Relaxed surfaces of BiIn4LiAl4F30 (P-1)

Miller indices refer to the conventional cell with roughly a = 5.0 Å, b = 5.4 Å, c = 18.4 Å, alpha = 92.2°, beta = 97.6°, gamma = 90.0°. A slab's termination, or an adsorbate's site, needn't be the most stable one. Unless it was free, the lattice is the bulk crystal's, which may come from another functional.

A (11-1) slab (12 Al, 3 Bi, 90 F, 12 In and 3 Li atoms), relaxed in r2SCAN+rVV10:
120
Lattice="7.3092 0 0 -2.2577 18.1571 0 0 0 25.3206" pbc="T T F"
F 6.999 0.858 7.025
F -1.278 14.664 7.171
F 1.882 10.658 7.32
F 0.912 3.011 7.933
F 4.68 6.322 7.957
F 2.423 0.949 8.15
F 3.65 15.244 8.171
F -0.348 11.563 8.318
F 4.661 2.631 8.376
F 5.162 9.205 8.431
F 1.8 13.045 8.39
F -1.586 16.906 8.421
F 1.378 5.731 8.582
F 2.967 8.075 8.693
Al 5.39 15.057 8.679
F 1.556 17.01 8.745
Li 4.228 0.77 8.831
Bi 0.54 0.852 8.794
Al 1.404 11.303 8.8
F 6.515 4.641 8.889
In 1.708 15.05 8.871
In 5.081 11.223 9.008
F 4.892 13.251 9.08
In 4.487 4.435 9.192
Al 4.621 7.617 9.218
Al 0.824 4.103 9.341
In 1.086 7.613 9.339
F 0.79 9.621 9.429
F -0.258 14.781 9.442
F 6.02 0.385 9.5
F 3.117 10.998 9.47
F 6.391 7.307 9.556
F 2.549 3.821 9.691
F 0.225 2.535 10.105
F 4.013 6.216 10.197
F 4.89 15.499 10.372
F 1.044 11.882 10.512
F 1.279 0.235 10.551
F 3.835 1.312 10.844
F 4.518 8.522 10.799
F 2.242 14.748 10.836
F 0.638 4.907 10.946
F 5.716 10.995 10.94
F 5.061 3.904 11.169
F 1.778 7.363 11.222
F -1.443 13.363 11.934
F 3.628 12.099 11.969
F 0.26 15.808 12.009
F 2.497 17.045 11.973
F 6.293 1.441 12.155
F -0.281 8.467 12.222
F 1.951 9.674 12.178
F 3.12 4.944 12.42
F 5.427 6.164 12.412
In -1.762 15.406 12.351
F 1.561 2.54 12.5
In 1.659 11.693 12.502
Al 5.321 11.763 12.505
Al 1.904 15.314 12.505
Li 0.828 0.84 12.66
Bi 4.482 0.84 12.66
Al 4.802 4.523 12.815
Al 1.385 8.074 12.816
In 5.047 8.144 12.818
F 5.146 17.297 12.821
F 1.279 13.674 12.909
F 3.587 14.893 12.9
In 1.159 4.432 12.97
F 4.755 10.163 13.143
F -0.321 11.37 13.099
F 2.672 0.24 13.166
F 4.209 2.793 13.348
F 6.447 4.029 13.312
F 0.84 6.474 13.386
F 3.078 7.738 13.351
F 4.929 12.475 14.099
F 1.645 15.934 14.151
F 0.99 8.843 14.381
F -1.24 14.931 14.374
F 5.129 0.369 14.477
F 4.465 5.09 14.485
F 2.189 11.315 14.522
F 0.376 1.446 14.769
F 5.663 7.955 14.809
F 1.816 4.338 14.948
F 2.693 13.621 15.123
F -0.828 17.303 15.216
F 4.158 16.016 15.63
F 2.944 1.296 15.82
F 0.316 12.53 15.764
F -0.345 5.057 15.878
F 3.59 8.84 15.85
F 5.916 10.216 15.892
In 5.62 12.225 15.982
Al -1.426 15.735 15.98
Al 2.085 12.221 16.103
In 2.22 15.402 16.129
F 1.814 6.586 16.24
In 1.625 8.614 16.313
F 0.191 15.197 16.432
Bi 1.115 0.829 16.527
Li 4.736 0.91 16.49
In 4.999 4.787 16.45
Al 5.303 8.535 16.52
F 5.15 2.827 16.576
Al 1.316 4.78 16.642
F 3.74 11.763 16.628
F 5.329 14.107 16.738
F 0.983 2.932 16.899
F 4.906 6.792 16.93
F 1.544 10.633 16.89
F 2.046 17.207 16.945
F -0.254 8.275 17.002
F 3.056 4.594 17.15
F 6.542 0.731 17.171
F 2.026 13.515 17.364
F -1.515 16.826 17.387
F 4.824 9.179 18
F 0.675 5.173 18.149
F 1.965 0.823 18.295

A (1-10) slab (12 Al, 3 Bi, 90 F, 12 In and 3 Li atoms), relaxed in r2SCAN+rVV10:
120
Lattice="7.3141 0 0 -2.1612 18.1492 0 0 0 25.3205" pbc="T T F"
F 2.658 0.352 7.197
F 0.945 6.542 7.422
F 4.9 10.165 7.436
F 1.57 13.916 7.411
F 4.35 2.932 7.504
F 6.84 1.578 8.309
F 2.931 17.548 8.286
F 3.418 5.163 8.508
F 5.884 6.634 8.503
F 0.043 8.724 8.517
F 2.535 10.23 8.516
F 3.994 12.364 8.505
F -0.803 13.808 8.49
F 0.557 16.015 8.535
F 1.998 3.003 8.589
Al 0.337 6.961 8.934
Al 4.294 10.619 8.941
Al 0.933 14.201 8.946
F 5.041 16.141 8.896
Li 4.766 17.976 8.872
Al 3.724 3.441 8.976
Bi 1.113 17.96 8.969
In 0.019 3.304 9.109
In 0.613 10.557 9.144
In 4.553 14.234 9.051
In 3.984 6.995 9.157
F 0.523 5.234 9.544
F 2.028 7.458 9.535
F -1.321 11.092 9.534
F 1.178 12.475 9.494
F 5.401 3.867 9.598
F 4.51 8.904 9.587
F 2.601 14.701 9.561
F 1.446 0.212 9.657
F 3.961 1.63 9.655
F 0.329 14.557 10.632
F 3.158 3.764 10.689
F -0.234 7.334 10.665
F 3.726 10.986 10.669
F 6.349 0.133 10.828
F 1.616 17.235 10.755
F 4.338 6.297 11.049
F 4.907 13.65 10.996
F 0.342 2.692 11.067
F 0.99 9.933 11.055
F 3.425 8.423 12.114
F 0.098 12.096 12.121
F 3.962 15.75 12.082
F -0.911 17.076 12.074
F 2.761 1.239 12.192
F 5.407 2.649 12.223
F -0.577 4.854 12.169
F 2.008 6.298 12.162
F 5.991 9.931 12.158
F 2.647 13.521 12.153
Al 4.308 13.936 12.649
In 0.663 14.045 12.65
In 3.387 3.07 12.671
Al -0.258 3.179 12.671
Al 3.696 6.716 12.659
In 0.045 6.774 12.67
In 4.005 10.341 12.65
Al 0.354 10.399 12.661
Li 0.945 17.632 12.66
Bi 4.602 17.632 12.66
F -1.357 14.466 13.097
F 1.289 15.876 13.128
F 4.961 0.039 13.247
F 0.088 1.365 13.238
F 1.403 3.593 13.168
F 3.952 5.019 13.199
F 5.374 7.184 13.162
F 0.626 8.692 13.206
F 2.042 10.817 13.159
F 4.627 12.261 13.151
F 6.458 3.465 14.325
F 3.061 7.182 14.266
F -0.288 10.818 14.272
F 3.708 14.423 14.253
F 5.015 16.982 14.492
F 0.893 13.351 14.631
F 0.273 18.029 14.565
F 3.721 2.558 14.689
F 0.324 6.129 14.652
F 4.284 9.781 14.655
F -0.46 8.211 15.733
F -1.351 13.248 15.722
F 0.089 15.485 15.666
F 2.604 16.903 15.664
F 1.449 2.414 15.76
F 2.872 4.64 15.826
F 5.372 6.023 15.786
F 2.022 9.657 15.785
F 3.527 11.881 15.776
In 3.437 6.558 16.176
In 0.066 10.12 16.164
In 4.031 13.811 16.211
In 6.811 2.881 16.27
Al 0.327 13.674 16.344
F 6.324 0.974 16.425
Al 3.118 2.914 16.374
Al -0.244 6.496 16.379
Al 3.714 10.154 16.386
Bi 0.776 17.304 16.351
Li 4.437 17.288 16.448
F 2.052 14.112 16.732
F 3.493 1.1 16.786
F 4.854 3.307 16.83
F 0.056 4.751 16.815
F 1.516 6.885 16.805
F 4.008 8.391 16.803
F 5.48 10.481 16.818
F 0.632 11.952 16.812
F 4.524 15.537 17.012
F -1.042 17.717 17.034
F -0.299 14.183 17.817
F 2.48 3.199 17.909
F 6.465 6.95 17.885
F 3.106 10.573 17.898
F 1.392 16.762 18.123

A (11-1) slab (20 Al, 5 Bi, 150 F, 20 In and 5 Li atoms), relaxed in r2SCAN+rVV10 with the first 74 atoms held:
200
Lattice="7.3092 0 0 -2.2577 18.1571 0 0 0 32.5923" pbc="T T F"
In 1.134 4.409 12.706
Al 4.796 4.537 12.707
F 4.727 10.122 13.137
F -0.326 11.309 13.127
F 1.321 13.696 13.116
F 3.591 14.917 13.072
F -2.114 17.331 13.092
F 6.442 4.041 13.203
F 0.84 6.427 13.153
F 3.091 7.657 13.159
F 2.678 0.288 13.28
F 4.18 2.801 13.256
F 1.64 15.99 14.243
F 1.093 8.703 14.339
F 4.995 12.358 14.322
F 4.459 5.093 14.372
F 5.186 0.4 14.455
F 0.4 1.561 14.502
F 5.642 7.76 14.634
F 2.235 11.414 14.617
F -1.131 15.025 14.585
F 1.688 4.127 14.714
F 2.907 1.673 15.677
F -0.853 17.317 15.701
F 2.007 6.422 15.84
F 3.654 8.808 15.829
F 5.91 9.995 15.819
F 0.236 12.46 15.798
F 2.488 13.691 15.803
F 4.195 16.077 15.754
F 5.441 2.786 15.865
F -0.264 5.2 15.884
Al -1.469 15.581 16.249
Bi 1.103 1.12 16.296
Li 4.758 1.12 16.296
In 5.065 4.689 16.341
Al 1.418 4.817 16.343
Al 5.334 8.349 16.311
In 1.675 8.414 16.314
Al 1.924 12.048 16.281
In 5.583 11.983 16.279
In 2.193 15.708 16.251
F 0.213 15.197 16.708
F 1.817 17.611 16.728
F 3.063 4.321 16.839
F 4.771 6.707 16.789
F -0.287 7.937 16.794
F 1.348 10.402 16.773
F 3.604 11.589 16.763
F 5.251 13.976 16.752
F 6.609 0.568 16.915
F 0.802 3.081 16.892
F -1.739 16.271 17.879
F 1.08 5.373 18.008
F 5.024 8.983 17.975
F 1.616 12.638 17.958
F 1.807 0.68 18.091
F 4.33 1.841 18.138
F 2.799 15.305 18.221
F 5.618 4.407 18.349
F 2.263 8.04 18.27
F -1.144 11.694 18.253
F 6.838 1.953 19.313
F 3.078 17.597 19.337
F 4.167 12.741 19.434
F -0.891 13.971 19.439
F 0.816 16.357 19.39
F 2.063 3.066 19.501
F 3.667 5.48 19.52
F 5.937 6.702 19.476
F 0.275 9.088 19.465
F 2.532 10.275 19.455
Al 2.462 15.861 19.885
In -1.186 15.988 19.887
F 7 0.79 7.007
F -1.345 14.608 7.35
F 1.796 10.685 7.395
F 0.906 3.041 7.764
F 4.627 6.363 7.832
F 2.387 0.975 8.204
F 5.135 9.279 8.347
F 4.635 2.615 8.369
F 1.328 5.799 8.406
F -0.385 11.649 8.431
F 3.638 15.293 8.381
F 1.797 13.072 8.467
F -1.573 16.88 8.511
F 2.939 8.133 8.572
F 6.47 4.662 8.678
Bi 0.497 0.814 8.793
F 1.479 17.005 8.837
Li 4.188 0.771 8.855
Al 1.365 11.341 8.888
Al 5.37 15.034 8.87
In 1.686 15.053 9.019
Al 0.79 4.146 9.118
In 4.464 4.465 9.092
Al 4.592 7.66 9.086
In 5.052 11.243 9.104
In 1.054 7.675 9.199
F 4.834 13.273 9.29
F 6.362 7.338 9.402
F 5.973 0.352 9.478
F 2.507 3.893 9.542
F 0.733 9.666 9.488
F 3.082 11.003 9.529
F -0.268 14.752 9.594
F 0.178 2.571 9.944
F 4.003 6.26 10.082
F 1.189 0.25 10.597
F 1.049 11.928 10.607
F 4.935 15.549 10.57
F 0.571 4.942 10.731
F 4.523 8.575 10.67
F 3.777 1.228 10.842
F 5.672 11.08 11.034
F 2.251 14.714 10.976
F 5.05 3.897 11.058
F 1.762 7.433 11.07
F 2.512 17.029 12.039
F 6.278 1.404 12.063
F 3.62 12.16 12.139
F 0.269 15.807 12.123
F -0.272 8.498 12.159
F 1.969 9.707 12.189
F -1.442 13.399 12.169
F 1.564 2.519 12.257
F 3.115 4.935 12.282
F 5.43 6.155 12.256
Li 0.836 0.821 12.511
In 1.645 11.71 12.611
Al 1.912 15.31 12.629
In -1.744 15.435 12.577
Bi 4.478 0.842 12.656
Al 1.4 8.067 12.712
In 5.046 8.139 12.672
Al 5.305 11.773 12.664
Bi 5.038 1.398 19.936
Al 1.953 8.624 19.928
Al -1.451 12.331 19.881
In 2.212 12.259 19.921
In 1.693 4.963 20.015
Al 5.346 5.088 19.963
In 5.613 8.688 19.981
Li 1.37 1.42 20.081
F 1.829 14.242 20.336
F 4.144 15.463 20.31
F -1.615 17.879 20.335
F 1.391 6.999 20.424
F 5.29 10.691 20.403
F 0.221 11.899 20.434
F 3.238 0.836 20.529
F -0.32 4.591 20.47
F 3.638 8.237 20.453
F 4.746 3.369 20.554
F 5.496 12.965 21.523
F 2.208 16.5 21.534
F 5.007 5.684 21.617
F 1.587 9.317 21.559
F 5.739 1.013 21.75
F 2.735 11.823 21.923
F -0.622 15.455 21.861
F 1.017 1.991 21.995
F 2.323 4.849 22.022
F 6.209 8.469 21.985
F 3.255 14.138 22.51
F -0.229 17.826 22.648
F 0.217 5.645 22.998
F 3.543 1.889 23.114
F 4.176 9.394 23.064
F -0.784 10.732 23.104
F 4.752 16.504 23.051
F 0.896 13.06 23.19
F 2.424 7.124 23.302
In -1.105 12.722 23.394
In 2.206 9.154 23.488
Al 2.666 12.738 23.506
In 2.794 15.932 23.5
Al -0.841 16.252 23.474
In 5.572 5.344 23.573
Li 5.328 1.47 23.737
Al 1.888 5.364 23.722
Al 5.893 9.057 23.704
Bi 1.71 1.426 23.8
F 5.779 3.392 23.755
F 0.788 15.735 23.914
F 4.319 12.265 24.021
F 1.522 3.518 24.081
F 5.461 7.325 24.125
F 3.62 5.105 24.211
F 0.334 8.749 24.161
F 2.124 11.119 24.245
F -1.379 14.598 24.187
F 2.624 17.783 24.223
F 7.128 1.265 24.388
F 2.631 14.034 24.76
F -0.957 17.357 24.828
F 1.294 5.79 25.243
F 5.462 9.712 25.197
F 2.516 1.451 25.586
